Relaxed structures from a DFT study of the reaction Ge (adatom) + Si (top layer) → Ge (top layer) + Si (adatom) (an adatom's exchange into the top layer) on clean Si(001)-2×1, strained by −1.5% in its plane

They can include metastable forms and reference structures, such as a clean host or a free molecule. Learned potentials proposed many of the starting structures, and made any amorphous part.

A slab (GeH32Si112), relaxed in r2SCAN+rVV10 with the first 64 atoms held:
145
Lattice="15.1441 0 0 0 15.1441 0 0 0 22.5" pbc="T T F"
H 1.893 0.771 6
H 5.679 0.771 6
H 9.465 0.771 6
H 13.251 0.771 6
H 1.893 3.015 6
H 5.679 3.015 6
H 9.465 3.015 6
H 13.251 3.015 6
H 1.893 4.557 6
H 5.679 4.557 6
H 9.465 4.557 6
H 13.251 4.557 6
H 1.893 6.801 6
H 5.679 6.801 6
H 9.465 6.801 6
H 13.251 6.801 6
H 1.893 8.343 6
H 5.679 8.343 6
H 9.465 8.343 6
H 13.251 8.343 6
H 1.893 10.587 6
H 5.679 10.587 6
H 9.465 10.587 6
H 13.251 10.587 6
H 1.893 12.129 6
H 5.679 12.129 6
H 9.465 12.129 6
H 13.251 12.129 6
H 1.893 14.373 6
H 5.679 14.373 6
H 9.465 14.373 6
H 13.251 14.373 6
Si 1.893 1.893 6.98
Si 5.679 1.893 6.98
Si 9.465 1.893 6.98
Si 13.251 1.893 6.98
Si 1.893 5.679 6.98
Si 5.679 5.679 6.98
Si 9.465 5.679 6.98
Si 13.251 5.679 6.98
Si 1.893 9.465 6.98
Si 5.679 9.465 6.98
Si 9.465 9.465 6.98
Si 13.251 9.465 6.98
Si 1.893 13.251 6.98
Si 5.679 13.251 6.98
Si 9.465 13.251 6.98
Si 13.251 13.251 6.98
Si 0 1.893 8.354
Si 3.786 1.893 8.354
Si 7.572 1.893 8.354
Si 11.358 1.893 8.354
Si 0 5.679 8.354
Si 3.786 5.679 8.354
Si 7.572 5.679 8.354
Si 11.358 5.679 8.354
Si 0 9.465 8.354
Si 3.786 9.465 8.354
Si 7.572 9.465 8.354
Si 11.358 9.465 8.354
Si 0 13.251 8.354
Si 3.786 13.251 8.354
Si 7.572 13.251 8.354
Si 11.358 13.251 8.354
Si 3.848 -0.001 9.724
Si 7.567 0.002 9.738
Si 11.415 0.002 9.735
Si 15.114 0.005 9.737
Si 3.795 3.783 9.72
Si 7.505 3.785 9.727
Si 11.367 3.787 9.728
Si 15.09 3.777 9.71
Si 0.001 7.582 9.706
Si 3.846 7.574 9.72
Si 7.551 7.575 9.723
Si 11.413 7.572 9.721
Si 3.805 11.359 9.722
Si 7.524 11.351 9.738
Si 11.376 11.352 9.732
Si 15.081 11.359 9.726
Si 1.918 0.004 11.001
Si 9.501 0.012 11.04
Si 1.861 3.783 11
Si 9.428 3.754 11.015
Si 1.922 7.573 11.002
Si 9.485 7.552 11.008
Si 9.451 11.333 11.038
Si 1.868 11.363 10.999
Si 13.298 7.604 11.144
Si 13.264 0.026 11.219
Si 5.636 3.771 11.182
Si 13.237 3.758 11.159
Si 5.7 7.573 11.184
Si 5.651 11.364 11.19
Si 13.222 11.371 11.199
Si 5.707 15.142 11.191
Si 1.872 5.678 12.342
Si 9.381 5.659 12.341
Si 1.9 9.469 12.342
Si 1.897 13.254 12.344
Si 1.887 1.895 12.353
Si 9.493 1.899 12.412
Si 9.493 9.414 12.394
Si 9.477 13.239 12.363
Si 13.311 5.691 12.484
Si 5.677 1.884 12.611
Si 5.628 5.672 12.579
Si 5.664 9.468 12.602
Si 13.277 9.468 12.606
Si 5.684 13.251 12.616
Si 13.251 13.264 12.622
Si 13.212 1.922 12.662
Si 11.307 5.698 13.654
Si 3.688 1.779 13.891
Si 0.085 2.019 13.893
Si 7.655 2.012 13.898
Si 7.582 5.504 13.873
Si 0.067 5.571 13.88
Si 3.662 5.783 13.877
Si 3.685 9.35 13.895
Si 11.319 9.372 13.933
Si 0.111 9.59 13.887
Si 7.644 9.581 13.892
Si 0.102 13.149 13.887
Si 7.679 13.15 13.89
Si 3.692 13.364 13.889
Si 11.27 13.395 13.915
Si 11.23 1.937 13.994
Si 0.988 0.015 14.628
Si 8.558 0.021 14.64
Si 2.778 3.779 14.626
Si 8.395 7.522 14.586
Si 0.974 7.57 14.617
Si 2.801 11.36 14.632
Si 10.391 11.384 14.662
Si 10.46 3.914 15.094
Si 10.673 7.452 15.17
Si 3.202 0 15.387
Si 10.763 0.048 15.379
Si 0.557 3.8 15.388
Si 8.08 3.788 15.413
Si 3.189 7.561 15.383
Si 0.584 11.369 15.39
Si 8.167 11.36 15.374
Ge 11.973 5.544 16.066

A slab (GeH32Si112), relaxed in r2SCAN+rVV10 with the first 64 atoms held:
145
Lattice="15.1441 0 0 0 15.1441 0 0 0 22.5" pbc="T T F"
H 1.893 0.771 6
H 5.679 0.771 6
H 9.465 0.771 6
H 13.251 0.771 6
H 1.893 3.015 6
H 5.679 3.015 6
H 9.465 3.015 6
H 13.251 3.015 6
H 1.893 4.557 6
H 5.679 4.557 6
H 9.465 4.557 6
H 13.251 4.557 6
H 1.893 6.801 6
H 5.679 6.801 6
H 9.465 6.801 6
H 13.251 6.801 6
H 1.893 8.343 6
H 5.679 8.343 6
H 9.465 8.343 6
H 13.251 8.343 6
H 1.893 10.587 6
H 5.679 10.587 6
H 9.465 10.587 6
H 13.251 10.587 6
H 1.893 12.129 6
H 5.679 12.129 6
H 9.465 12.129 6
H 13.251 12.129 6
H 1.893 14.373 6
H 5.679 14.373 6
H 9.465 14.373 6
H 13.251 14.373 6
Si 1.893 1.893 6.98
Si 5.679 1.893 6.98
Si 9.465 1.893 6.98
Si 13.251 1.893 6.98
Si 1.893 5.679 6.98
Si 5.679 5.679 6.98
Si 9.465 5.679 6.98
Si 13.251 5.679 6.98
Si 1.893 9.465 6.98
Si 5.679 9.465 6.98
Si 9.465 9.465 6.98
Si 13.251 9.465 6.98
Si 1.893 13.251 6.98
Si 5.679 13.251 6.98
Si 9.465 13.251 6.98
Si 13.251 13.251 6.98
Si 0 1.893 8.354
Si 3.786 1.893 8.354
Si 7.572 1.893 8.354
Si 11.358 1.893 8.354
Si 0 5.679 8.354
Si 3.786 5.679 8.354
Si 7.572 5.679 8.354
Si 11.358 5.679 8.354
Si 0 9.465 8.354
Si 3.786 9.465 8.354
Si 7.572 9.465 8.354
Si 11.358 9.465 8.354
Si 0 13.251 8.354
Si 3.786 13.251 8.354
Si 7.572 13.251 8.354
Si 11.358 13.251 8.354
Si 7.566 0.002 9.738
Si 11.413 0.003 9.738
Si 15.112 0.005 9.737
Si 3.794 3.783 9.719
Si 7.506 3.785 9.728
Si 11.365 3.787 9.729
Si 15.091 3.777 9.71
Si 0.004 7.583 9.704
Si 3.846 7.574 9.718
Si 7.556 7.575 9.725
Si 11.411 7.571 9.723
Si 3.805 11.359 9.721
Si 7.524 11.351 9.738
Si 11.376 11.352 9.733
Si 15.08 11.358 9.727
Si 3.845 15.143 9.723
Si 1.916 0.003 11
Si 9.498 0.016 11.045
Si 1.861 3.783 11.001
Si 9.428 3.762 11.019
Si 9.486 7.543 11.017
Si 1.923 7.572 11.002
Si 9.452 11.332 11.039
Si 1.869 11.362 10.998
Si 13.301 7.608 11.137
Si 13.263 0.026 11.22
Si 5.635 3.771 11.178
Si 13.239 3.758 11.157
Si 5.7 7.574 11.179
Si 5.65 11.363 11.188
Si 13.222 11.37 11.201
Si 5.704 15.14 11.186
Si 1.872 5.677 12.345
Si 1.9 9.469 12.34
Si 1.895 13.254 12.344
Si 1.886 1.894 12.352
Si 9.487 1.908 12.415
Si 9.396 5.656 12.367
Si 9.497 9.412 12.394
Si 9.474 13.24 12.363
Si 13.324 5.695 12.472
Si 5.672 1.882 12.603
Si 5.627 5.674 12.572
Si 5.662 9.467 12.597
Si 13.277 9.465 12.608
Si 5.681 13.25 12.613
Si 13.252 13.264 12.623
Si 13.216 1.923 12.662
Si 11.337 5.723 13.66
Si 3.688 1.78 13.887
Si 0.088 2.018 13.896
Si 7.643 2.013 13.895
Si 7.57 5.494 13.877
Si 0.067 5.571 13.884
Si 3.665 5.785 13.876
Si 3.685 9.349 13.892
Si 11.32 9.372 13.939
Si 0.113 9.587 13.886
Si 7.644 9.57 13.884
Si 0.104 13.149 13.889
Si 7.673 13.146 13.889
Si 3.691 13.365 13.888
Si 11.269 13.39 13.912
Si 11.23 1.921 13.985
Si 0.991 0.015 14.63
Si 8.546 0.018 14.638
Si 2.782 3.781 14.624
Si 8.378 7.513 14.599
Si 0.975 7.568 14.619
Si 2.801 11.36 14.63
Si 10.385 11.382 14.659
Ge 10.443 3.901 15.201
Si 10.661 7.459 15.18
Si 3.207 0.002 15.387
Si 10.753 0.042 15.369
Si 0.562 3.8 15.391
Si 7.988 3.777 15.438
Si 3.192 7.562 15.383
Si 0.585 11.366 15.391
Si 8.161 11.352 15.369
Si 11.947 5.605 15.975
